Relaxed surfaces of LaSb3SnTi3 (Fmmm)

Miller indices refer to the conventional cell with roughly a = 5.9 Å, b = 10.2 Å, c = 24.7 Å. A slab's termination, or an adsorbate's site, needn't be the most stable one. Unless it was free, the lattice is the bulk crystal's, which may come from another functional.

A (001) slab (2 La, 6 Sb, 2 Sn and 6 Ti atoms), relaxed in r2SCAN:
16
Lattice="5.812 0 0 2.902 5.0356 0 0 0 25.5659" pbc="T T F"
La 0 0 7.883
Sb 2.904 1.678 8.178
Sb 5.81 3.357 8.178
Ti 2.906 0 10.443
Ti 1.451 2.518 10.443
Ti 4.357 2.518 10.443
Sb 0 0 11.053
Sn 2.904 1.678 12.783
Sn 5.81 3.358 12.783
Sb 0 0 14.513
Ti 2.906 0 15.123
Ti 1.451 2.518 15.123
Ti 4.357 2.518 15.123
Sb 2.904 1.678 17.387
Sb 5.81 3.357 17.387
La 0 0 17.683

A (111) slab (6 La, 18 Sb, 6 Sn and 18 Ti atoms), relaxed in r2SCAN:
48
Lattice="5.812 0 0 1.455 12.892 0 0 0 29.7839" pbc="T T F"
Sb 2.937 2.848 7.859
Ti 5.84 3.053 8.08
Sb 1.488 8.978 8.331
La 2.972 5.965 8.52
Sn 5.768 0.538 9.138
Sb 4.326 8.73 9.699
Ti 5.908 10.998 9.681
Ti 2.808 11.056 9.705
Sb 5.887 5.206 9.768
Ti 1.444 2.738 10.364
Ti 4.37 2.816 10.396
Sn 2.934 0.308 10.737
La 1.479 7.987 11.489
Sb 2.857 4.863 11.617
Ti 4.352 10.525 11.988
Sb 1.446 11.128 12.172
Sb 5.809 1.736 12.751
Ti 2.907 2.329 12.846
Sb 4.399 8.011 13.214
La 5.792 4.903 13.337
Sn 4.339 12.556 14.062
Ti 2.905 10.056 14.485
Ti 5.813 10.104 14.494
Sb 1.421 7.703 14.827
Sb 2.936 4.206 14.956
Ti 4.356 1.804 15.289
Ti 1.452 1.853 15.298
Sn 1.473 12.245 15.722
La 4.377 7.005 16.447
Sb 5.77 3.898 16.57
Ti 1.45 9.58 16.938
Sb 4.36 10.172 17.033
Sb 2.911 0.78 17.612
Ti 5.817 1.384 17.796
Sb 1.5 7.045 18.167
La 2.878 3.922 18.295
Sn 1.423 11.6 19.047
Ti 5.799 9.093 19.388
Ti 2.913 9.17 19.42
Sb 4.282 6.702 20.016
Ti 1.549 0.852 20.079
Ti 4.261 0.911 20.102
Sb 5.843 3.178 20.085
Sn 4.401 11.371 20.645
La 1.385 5.943 21.264
Sb 2.869 2.931 21.453
Ti 4.329 8.855 21.703
Sb 1.42 9.061 21.925

A (011) slab (6 La, 18 Sb, 6 Sn and 18 Ti atoms), relaxed in r2SCAN:
48
Lattice="5.816 0 0 0 13.6084 0 0 0 29.3028" pbc="T T F"
Sb 0 3.244 7.925
Ti 0 5.933 8.498
Sb 2.908 6.438 8.459
Sb 2.908 13.429 8.821
Sn 0 8.705 9.23
Ti 1.403 11.179 9.313
Ti 4.413 11.179 9.313
La 2.908 3.365 9.375
La 0 0.825 10.364
Sn 2.908 9.209 10.73
Sb 0 4.262 10.792
Ti 1.425 6.716 10.882
Ti 4.391 6.716 10.882
Ti 2.908 12.025 11.47
Sb 0 11.497 11.732
Sb 2.908 1.158 12.051
Sb 2.908 4.96 12.5
Sb 0 8.253 13
Ti 2.908 7.715 13.187
Sb 0 1.83 13.728
Ti 1.449 13.036 13.77
Ti 4.367 13.036 13.77
Sn 2.908 10.518 13.918
La 0 5.285 14.23
La 2.908 2.741 15.073
Sn 0 11.116 15.385
Ti 1.459 8.598 15.533
Ti 4.357 8.598 15.533
Sb 2.908 6.196 15.574
Ti 0 0.311 16.115
Sb 2.908 13.381 16.303
Sb 0 3.065 16.802
Sb 0 6.868 17.252
Sb 2.908 10.137 17.571
Ti 0 9.61 17.833
Ti 1.483 1.31 18.42
Ti 4.333 1.31 18.42
Sb 2.908 3.764 18.511
Sn 0 12.425 18.573
La 2.908 7.201 18.939
La 0 4.661 19.928
Ti 1.505 10.455 19.99
Ti 4.311 10.455 19.99
Sn 2.908 12.929 20.073
Sb 0 8.206 20.482
Sb 0 1.588 20.844
Ti 2.908 2.093 20.805
Sb 2.908 4.782 21.378

A (131) slab (8 La, 24 Sb, 8 Sn and 24 Ti atoms), relaxed in r2SCAN:
64
Lattice="10.0712 0 0 2.519 12.727 0 0 0 26.6596" pbc="T T F"
Ti 2.313 2.236 8.09
Ti 7.595 2.381 8.119
Sb 5.781 8.481 8.11
Sb 9.392 8.152 8.463
La 2.693 7.844 8.576
Ti 7.58 10.281 8.834
Sn 5.987 12.654 8.942
Sn 9.077 12.686 8.859
Sb 3.187 4.552 9.09
Sb 2.552 10.969 9.079
Sb 10.009 1.726 9.346
Ti 4.998 2.367 9.273
Sb 6.749 4.613 9.313
La 10.051 4.985 9.692
Ti 5.048 10.223 10.131
Ti 10.122 10.306 10.102
Ti 7.52 2.113 10.709
Ti 2.471 2.177 10.712
La 7.533 7.473 11.213
Sb 10.872 7.81 11.267
Sb 4.231 7.818 11.407
Ti 2.513 9.997 11.72
Sb 7.581 10.641 11.682
Sn 4.164 12.377 11.906
Sb 5.002 1.428 12.034
Sn 10.914 12.376 11.956
Ti 10.036 2.041 12.236
La 4.974 4.647 12.244
Sb 8.317 4.291 12.357
Sb 1.669 4.283 12.457
Ti 10.106 9.828 13.069
Ti 5.037 9.912 13.098
Ti 2.51 1.82 13.562
Ti 7.513 1.904 13.591
Sb 5.879 7.449 14.203
Sb 9.302 7.44 14.302
La 2.574 7.085 14.416
Ti 7.583 9.691 14.424
Sb 2.545 10.304 14.625
Sn 9.224 12.083 14.703
Sn 5.903 12.082 14.754
Ti 5.034 1.734 14.939
Sb 10.038 1.091 14.978
Sb 3.317 3.914 15.252
Sb 6.747 3.921 15.393
La 10.086 4.259 15.447
Ti 5.076 9.555 15.948
Ti 10.099 9.619 15.95
Ti 2.5 1.509 16.528
Ti 7.497 1.426 16.558
La 7.568 6.747 16.967
Sb 10.87 7.119 17.346
Sb 7.61 10.006 17.313
Ti 2.55 9.365 17.386
Sb 4.995 0.763 17.58
Sb 4.361 7.18 17.57
Sn 4.08 11.804 17.717
Ti 10.039 1.451 17.826
Sn 11.061 11.772 17.8
La 4.855 3.888 18.083
Sb 8.227 3.58 18.196
Sb 1.767 3.251 18.55
Ti 10.024 9.351 18.54
Ti 5.235 9.495 18.57

A (153) slab (12 La, 36 Sb, 12 Sn and 36 Ti atoms), relaxed in r2SCAN:
96
Lattice="14.7991 0 0 -7.3739 13.4758 0 0 0 26.2482" pbc="T T F"
Sb 9.063 10.092 7.725
Sb 10.913 5.925 8.096
Ti 6.388 9.673 8.175
Ti 2.257 2.833 8.289
Sb 0.197 7.222 8.255
Ti 11.001 0.955 8.361
Sn 3.522 9.484 8.361
La -3.578 12.702 8.512
Sn 5.114 12.145 8.636
Sb 4.84 2.296 8.686
La -2.532 8.852 8.715
Sb -0.471 11.401 8.701
Ti -1.465 5.135 8.994
Ti 5.204 7.312 9.015
Ti 2.234 11.945 9.028
Sb 0.978 0.649 9.175
Sb 6.768 5.147 9.394
Sb 8.616 1.023 9.58
Ti 7.66 11.464 9.781
Sb 12.767 2.424 9.928
Ti 4.006 4.683 9.891
Ti 1.047 9.414 9.859
Sn 1.118 4.533 10.073
La 8.821 7.686 10.153
La 9.964 3.928 10.539
Sn 2.802 7.198 10.629
Ti 11.137 0.151 10.841
Ti 2.814 2.181 10.795
Sb -4.595 10.633 10.802
Sb 6.089 9.213 10.934
Sb -2.902 6.545 11.02
Ti -0.138 6.928 11.047
Sb 4.52 0.007 11.537
Sb 3.021 10.867 11.622
La 6.479 2.693 11.7
Ti 5.418 6.433 11.662
Sb -1.135 9.401 11.749
Ti -5.626 13.075 11.732
Ti -1.184 4.437 11.832
Sn 6.291 12.815 11.957
La 0.264 12.401 12.159
Sn 0.545 2.152 12.53
Sb 7.924 5.629 12.622
Ti 8.069 10.611 12.612
Ti 12.476 1.919 12.739
Sb 3.793 4.186 12.683
Ti 1.43 8.629 12.703
Sb 9.653 1.554 12.807
Sb 9.717 8.478 13.441
Ti 3.141 1.402 13.545
Ti 6.894 8.112 13.509
Sb 11.447 4.403 13.627
Sb 0.778 5.846 13.565
Ti 3.928 12.896 13.636
Sn 4.027 7.879 13.718
La -3.067 11.106 14.089
Sn 5.706 10.692 14.291
Ti 5.755 5.595 14.416
Sb 5.706 0.63 14.499
La -1.907 7.338 14.548
Ti 2.823 10.432 14.516
Ti -0.847 3.599 14.586
Sb -5.824 12.641 14.627
Sb 0.051 10.024 14.712
Ti 4.709 3.104 15.201
Sb 7.473 3.487 15.228
Sb 13.282 0.819 15.314
Ti 8.233 9.881 15.407
Sb 1.792 12.875 15.447
Ti 1.757 7.851 15.454
Sn 1.769 2.833 15.619
La 9.406 6.104 15.709
La 10.55 2.346 16.095
Sn 3.454 5.498 16.175
Sb 6.603 7.607 16.32
Ti 3.524 0.617 16.389
Ti 0.565 5.348 16.357
Ti 4.336 12.043 16.467
Sb -4.045 9.008 16.668
Sb -2.197 4.885 16.854
Sb 3.593 9.382 17.073
Ti -0.633 2.719 17.233
Ti -5.036 11.563 17.22
Ti 6.036 4.897 17.255
La 7.104 1.18 17.533
Sb -2.332 12.106 17.547
Sb -0.269 7.736 17.562
Sn 6.883 11.363 17.613
La 0.775 10.805 17.736
Sn 1.049 0.548 17.888
Ti 8.369 9.077 17.887
Sb 4.374 2.809 17.994
Ti 2.314 7.199 17.96
Ti 12.982 0.358 18.073
Sb 8.457 4.107 18.152
Sb 2.934 13.415 18.523

A (112) slab (10 La, 30 Sb, 10 Sn and 30 Ti atoms), relaxed in r2SCAN:
80
Lattice="5.812 0 0 0.0079 27.2193 0 0 0 28.4015" pbc="T T F"
Sb 5.748 21.75 7.912
Ti 2.845 21.593 8.167
Sb 5.698 1.717 8.381
Sn 2.857 24.281 8.746
Ti 1.455 26.728 8.894
Ti 4.26 26.702 8.897
La 5.726 18.79 9.116
Sb 1.412 15.744 9.459
Sb 1.671 5.987 9.574
La 2.723 2.823 9.849
Sb 2.817 19.769 10.204
Sb 4.419 9.24 10.324
Sn 5.768 24.752 10.335
Ti 1.54 8.573 10.433
Ti 4.324 22.242 10.394
Ti 1.44 22.299 10.352
Sb 4.384 16.227 10.733
Ti 5.779 0.367 11.049
Sn 1.522 11.453 11.149
La 4.476 6.184 11.247
Ti 0.093 13.935 11.174
Ti 2.824 13.982 11.15
Sb 2.876 27.117 11.275
Sb 5.723 3.091 11.704
Sb 0.034 20.423 11.962
La 1.403 17.332 12.35
Sb 2.904 23.692 12.535
Sn 4.353 12.018 12.599
Ti 0.052 9.548 12.733
Ti 5.805 23.114 12.742
Sb 1.463 7.096 12.791
Ti 2.932 9.481 12.753
Sb 2.932 3.699 13.192
Ti 1.446 1.328 13.34
Ti 4.352 14.903 13.325
Ti 4.34 1.263 13.372
Sn 0.032 25.98 13.435
Sb 1.451 14.375 13.577
La 2.925 20.702 13.678
Sb 4.268 17.63 14.046
Sb 4.454 7.726 14.355
La 5.797 4.654 14.723
Sb 1.459 10.982 14.825
Ti 4.382 24.093 15.03
Sn 2.886 26.595 14.966
Ti 4.37 10.453 15.076
Ti 1.464 24.028 15.062
Sb 5.79 21.657 15.21
Ti 5.79 15.875 15.648
Sb 1.447 18.26 15.611
Ti 2.917 2.242 15.659
Ti 2.858 15.808 15.669
Sn 4.369 13.338 15.803
Sb 0.006 1.664 15.867
La 1.506 8.024 16.052
Sb 2.876 4.933 16.439
Sb 2.999 22.265 16.698
Sb 0.042 25.459 17.126
Ti 2.817 11.421 17.227
La 4.246 19.172 17.155
Ti 0.086 11.374 17.251
Sn 1.388 13.903 17.253
Ti 2.943 24.989 17.352
Sb 4.338 9.129 17.668
Ti 1.47 3.057 18.049
Ti 4.398 3.114 18.008
Ti 1.37 16.783 17.969
Sn 2.954 0.604 18.066
Sb 4.303 16.116 18.077
Sb 0.093 5.587 18.198
La 0.186 22.534 18.552
Sb 1.238 19.369 18.828
Sb 1.498 9.613 18.943
La 2.996 6.566 19.285
Ti 1.463 25.847 19.508
Ti 4.47 25.874 19.505
Sn 0.053 1.075 19.656
Sb 3.024 23.639 20.02
Ti 0.065 3.763 20.235
Sb 2.974 3.606 20.49

A (115) slab (6 La, 18 Sb, 6 Sn and 18 Ti atoms), relaxed in r2SCAN:
48
Lattice="5.812 0 0 1.4629 17.8424 0 0 0 28.1106" pbc="T T F"
Sb 4.338 16.117 7.691
La 1.469 14.576 8.723
Ti 1.386 0.116 9.081
Ti 4.393 0.088 9.064
Sn 5.73 2.354 10.051
Sb 4.387 13.527 10.08
Sb 2.837 4.588 10.184
Ti 5.722 5.227 10.563
Sb 5.574 7.912 10.653
Ti 4.367 16.254 10.668
Sb 1.46 16.638 11.121
Sn 2.899 1.25 11.223
Sb 1.541 12.304 11.183
La 4.526 10.779 11.99
La 2.799 7.065 12.152
Ti 1.378 3.413 12.322
Ti 2.928 14.437 12.344
Ti 5.849 14.419 12.332
Ti 4.325 3.485 12.385
Sb 5.806 5.654 13.338
Sn 4.372 16.662 13.506
Sb 1.584 9.805 13.591
Sb 5.774 1.305 13.724
Ti 1.496 12.602 14.013
Ti 2.869 1.687 14.097
Sb 4.403 12.984 14.386
Sb 2.781 4.485 14.519
Sn 1.456 15.47 14.605
Sb 4.371 8.635 14.773
Ti 5.852 10.804 15.726
Ti 2.987 10.876 15.789
Ti 2.9 17.695 15.766
Ti 5.791 17.713 15.778
La 1.565 7.225 15.959
La 5.651 3.511 16.12
Sb 2.824 1.985 16.928
Sn 1.466 13.04 16.888
Sb 4.368 15.494 16.99
Ti 1.461 15.878 17.443
Sb 4.603 6.377 17.457
Ti 4.455 9.063 17.548
Sb 1.528 9.701 17.927
Sb 5.79 0.762 18.03
Sn 4.447 11.935 18.06
Ti 2.979 14.174 19.03
Ti 5.784 14.202 19.046
La 4.359 17.555 19.388
Sb 1.489 16.015 20.42

A (100) slab (8 La, 24 Sb, 8 Sn and 24 Ti atoms), relaxed in r2SCAN:
64
Lattice="10.0644 0 0 5.0322 12.6438 0 0 0 27.2719" pbc="T T F"
Ti 7.382 2.266 8.177
Ti 12.414 10.378 8.177
Sb 8.354 4.58 9.009
Sb 3.322 8.064 9.009
Sn 8.557 0 9.138
Sb 11.752 4.529 9.152
Sb 6.719 8.115 9.152
La 5.017 5.114 9.293
La 10.049 7.53 9.293
Sb 5.047 1.872 9.416
Ti 10.078 2.364 9.42
Ti 5.046 10.28 9.42
Sb 10.079 10.772 9.416
Sn 1.625 0 9.488
Ti 2.545 2.386 10.698
Ti 7.577 10.258 10.698
Ti 7.572 2.356 10.782
Ti 12.604 10.288 10.782
Sb 3.414 4.654 12.141
La 10.057 5.002 12.115
La 5.025 7.642 12.115
Sb 8.446 7.99 12.141
Sn 3.346 0 12.234
Sb 10.101 1.811 12.197
Ti 5.036 2.346 12.238
Sb 6.649 4.654 12.158
Sb 11.682 7.99 12.158
Ti 10.068 10.298 12.238
Sb 5.069 10.833 12.197
Sn 6.746 0 12.257
Ti 2.534 2.427 13.632
Ti 7.566 2.427 13.639
Ti 7.566 10.216 13.632
Ti 12.598 10.216 13.639
Sn 1.714 0 15.015
Sn 8.378 0 15.038
Ti 10.068 2.346 15.034
Ti 5.036 10.298 15.034
Sb 5.069 1.811 15.075
Sb 8.446 4.654 15.131
Sb 11.682 4.654 15.114
Sb 3.414 7.99 15.131
Sb 6.649 7.99 15.114
Sb 10.101 10.833 15.075
La 5.025 5.002 15.157
La 10.057 7.642 15.157
Ti 2.539 2.356 16.49
Ti 7.572 10.288 16.49
Ti 7.577 2.386 16.574
Ti 12.609 10.258 16.574
Sn 6.657 0 17.784
Sb 10.079 1.872 17.856
Ti 5.046 2.364 17.852
Ti 10.078 10.28 17.852
Sb 5.047 10.772 17.856
La 10.049 5.114 17.979
La 5.017 7.53 17.979
Sn 3.525 0 18.134
Sb 6.719 4.529 18.12
Sb 11.752 8.115 18.12
Sb 3.322 4.58 18.263
Sb 8.354 8.064 18.263
Ti 2.35 2.266 19.095
Ti 7.382 10.378 19.095

A (110) slab (10 La, 30 Sb, 10 Sn and 30 Ti atoms), relaxed in r2SCAN:
80
Lattice="5.812 0 0 0 25.2876 0 0 0 27.4168" pbc="T T F"
Sb 0.022 4.619 7.903
Sb 0.022 20.669 7.903
Sn 5.74 0 7.981
La 1.515 7.534 8.728
Sb 1.482 10.73 8.745
Sb 1.482 14.558 8.745
La 1.515 17.754 8.728
Ti 1.329 2.293 8.804
Ti 4.442 2.357 8.797
Ti 4.442 22.931 8.797
Ti 1.329 22.994 8.804
Ti 4.388 10.41 8.896
Ti 4.388 14.878 8.896
Sb 2.857 4.577 9.266
Sb 2.857 20.71 9.266
Sn 2.911 0 9.429
Sb 4.429 7.987 10.145
Sb 4.429 17.3 10.145
Sn 4.346 12.644 10.454
Sb 5.795 1.73 11.24
Ti 2.89 2.364 11.168
La 0.019 4.947 11.218
Ti 2.907 10.23 11.215
Ti 0.006 10.292 11.204
Ti 0.006 14.995 11.204
Ti 2.907 15.057 11.215
La 0.019 20.341 11.218
Ti 2.89 22.923 11.168
Sb 5.795 23.558 11.24
Sb 1.413 7.966 11.989
Sn 1.475 12.644 12.043
Sb 1.413 17.321 11.989
Sb 2.947 4.604 12.848
Sb 2.947 20.684 12.848
Sn 2.877 0 12.86
Ti 4.357 2.313 13.708
Ti 1.451 2.368 13.708
La 4.357 7.597 13.708
Ti 1.451 10.213 13.708
Sb 4.357 10.813 13.708
Sb 4.357 14.474 13.708
Ti 1.451 15.074 13.708
La 4.357 17.69 13.708
Ti 1.451 22.919 13.708
Ti 4.357 22.974 13.708
Sn 0.025 0 14.557
Sb 5.767 4.604 14.569
Sb 5.767 20.684 14.569
Sb 1.489 7.966 15.427
Sn 1.427 12.644 15.374
Sb 1.489 17.321 15.427
Sb 2.919 1.73 16.177
Ti 0.012 2.364 16.249
La 2.883 4.947 16.199
Ti 5.807 10.23 16.201
Ti 2.896 10.292 16.213
Ti 2.896 14.995 16.213
Ti 5.807 15.057 16.201
La 2.883 20.341 16.199
Ti 0.012 22.923 16.249
Sb 2.919 23.558 16.177
Sn 4.368 12.644 16.962
Sb 4.285 7.987 17.272
Sb 4.285 17.3 17.272
Sn 5.803 0 17.988
Sb 0.045 4.577 18.151
Sb 0.045 20.71 18.151
Ti 4.326 10.41 18.521
Ti 4.326 14.878 18.521
Ti 1.573 2.293 18.612
Ti 4.272 2.357 18.619
Ti 4.272 22.931 18.619
Ti 1.573 22.994 18.612
La 1.387 7.534 18.689
Sb 1.42 10.73 18.671
Sb 1.42 14.558 18.671
La 1.387 17.754 18.689
Sn 2.974 0 19.436
Sb 2.88 4.619 19.514
Sb 2.88 20.669 19.514

A (121) slab (12 La, 36 Sb, 12 Sn and 36 Ti atoms), relaxed in r2SCAN:
96
Lattice="12.9739 0 0 -2.6072 15.159 0 0 0 26.9821" pbc="T T F"
Sb 8.471 3.72 7.825
Sb 8.144 7.017 8.093
Sb 2.492 1.39 8.296
Ti 1.363 9.339 8.492
Sn 0.002 4.583 8.582
Ti 10.373 5.642 8.606
La 5.551 2.138 8.654
Ti 9.099 13.041 8.771
Sn -0.673 7.628 9.037
Sb 4.482 5.196 9.06
La 6.853 9.817 9.108
Ti 1.998 6.508 9.19
Ti 0.54 14.105 9.335
Ti 10.705 3.092 9.43
Sb 3.776 8.69 9.389
Sb 6.515 13.226 9.475
Sb 9.899 10.602 9.651
Ti 2.289 3.707 9.931
Sb 8.495 1.527 10.063
Sb 0.414 11.312 10.108
Ti 9.708 7.802 10.278
Ti 10.896 0.148 10.39
Sn -2.011 14.286 10.359
La 3.592 11.722 10.629
La 7.478 4.694 10.813
Sn 0.012 2.177 10.94
Sb 2.617 14.843 10.917
Ti 1.314 8.618 11.015
Ti 2.7 1.018 11.135
Ti 8.722 12.623 11.331
Sb 10.615 5.172 11.388
Sb 4.532 3.099 11.568
Sb 7.207 7.89 11.601
Sb 1.096 5.758 11.818
Ti 0.29 13.466 11.998
Ti 10.306 2.307 12.155
La 4.223 6.359 12.209
Sn -1.309 8.717 12.247
Sb 6.493 11.13 12.152
Ti 9.025 9.897 12.298
La 5.501 14.315 12.715
Ti 2.034 3.148 12.864
Ti 0.68 10.737 12.937
Sn -1.968 11.936 12.935
Sb 3.199 9.451 12.965
Ti 9.413 7.188 13.172
Sb 8.62 14.85 13.2
Sb 7.808 2.413 13.398
Sb 2.559 12.746 13.584
Sb 1.746 0.309 13.782
Ti 0.953 7.971 13.81
Sn 12.335 3.223 14.047
Ti 9.687 4.422 14.045
Sb 7.168 5.708 14.017
Ti 8.333 12.011 14.118
La 4.866 0.844 14.267
Ti 1.342 5.262 14.684
Sn 11.676 6.442 14.735
Sb 3.874 4.029 14.83
La 6.143 8.8 14.773
Ti 0.06 12.852 14.827
Ti 10.076 1.693 14.984
Sb 9.271 9.401 15.164
Sb 3.159 7.269 15.381
Sb 5.834 12.06 15.414
Sb -0.248 9.987 15.594
Ti 1.644 2.536 15.651
Ti 7.667 14.141 15.847
Ti 9.053 6.541 15.967
Sn 10.355 12.982 16.043
Sb 7.749 0.316 16.065
La 2.888 10.465 16.169
La 6.775 3.437 16.353
Sn 12.378 0.873 16.623
Ti -0.529 15.011 16.592
Ti 0.659 7.357 16.704
Sb 9.952 3.847 16.874
Sb 1.872 13.632 16.919
Ti 8.078 11.452 17.052
Sb 0.468 4.557 17.331
Sb 3.852 1.933 17.507
Ti 9.827 1.054 17.647
Sb 6.59 6.469 17.593
Ti -0.338 12.067 17.552
Ti 8.369 8.652 17.792
La 3.513 5.342 17.875
Sn 11.039 7.531 17.945
Sb 5.884 9.963 17.922
Ti 1.267 2.118 18.211
La 4.815 13.021 18.328
Ti -0.006 9.517 18.376
Sn 10.365 10.576 18.4
Ti 9.004 5.82 18.49
Sb 7.875 13.769 18.686
Sb 2.223 8.142 18.889
Sb 1.896 11.439 19.157

A (113) slab (6 La, 18 Sb, 6 Sn and 18 Ti atoms), relaxed in r2SCAN:
48
Lattice="5.812 0 0 -1.4471 14.7282 0 0 0 27.6007" pbc="T T F"
Sb 1.535 11.836 7.606
Sb -0.224 7.315 8.131
Sb 2.84 3.971 8.401
Ti -0.009 13.953 8.48
Ti 2.971 13.963 8.482
Ti -0.086 4.633 8.588
Sn -0.021 1.669 8.828
La 4.53 10.468 8.888
La 2.792 6.869 9.734
Sn 2.911 0.891 10.258
Ti 1.472 12.711 10.458
Sb 1.555 9.918 10.629
Ti 1.399 3.29 10.744
Ti 4.345 3.351 10.76
Sb 4.382 13.153 10.759
Sb -0.005 5.712 11.155
Sb 4.341 9.049 12.022
Sb -0.018 1.525 12.617
Sb 2.817 4.874 12.571
Ti 0.016 11.371 12.551
Ti 2.93 11.425 12.596
Ti 2.884 2.062 12.914
Sn 1.426 13.865 13.104
La 1.487 7.879 13.343
La -0.032 4.266 14.258
Sn 4.393 13.009 14.497
Ti 4.383 10.084 14.686
Ti 4.337 0.72 15.004
Ti 1.439 0.774 15.05
Sb 4.45 7.272 15.03
Sb 1.473 10.62 14.984
Sb 2.926 3.097 15.579
Sb 1.46 6.434 16.446
Ti 2.922 8.795 16.841
Sb 1.438 13.721 16.842
Ti 0.056 8.856 16.857
Sb -0.1 2.227 16.971
Ti 4.348 14.163 17.143
Sn 4.356 11.255 17.343
La 4.475 5.277 17.867
La 2.737 1.678 18.713
Sn 1.476 10.477 18.773
Ti 1.541 7.513 19.013
Ti 0.017 12.921 19.12
Ti 2.849 12.911 19.119
Sb 4.427 8.175 19.2
Sb 1.679 4.831 19.47
Sb 5.732 0.309 19.995
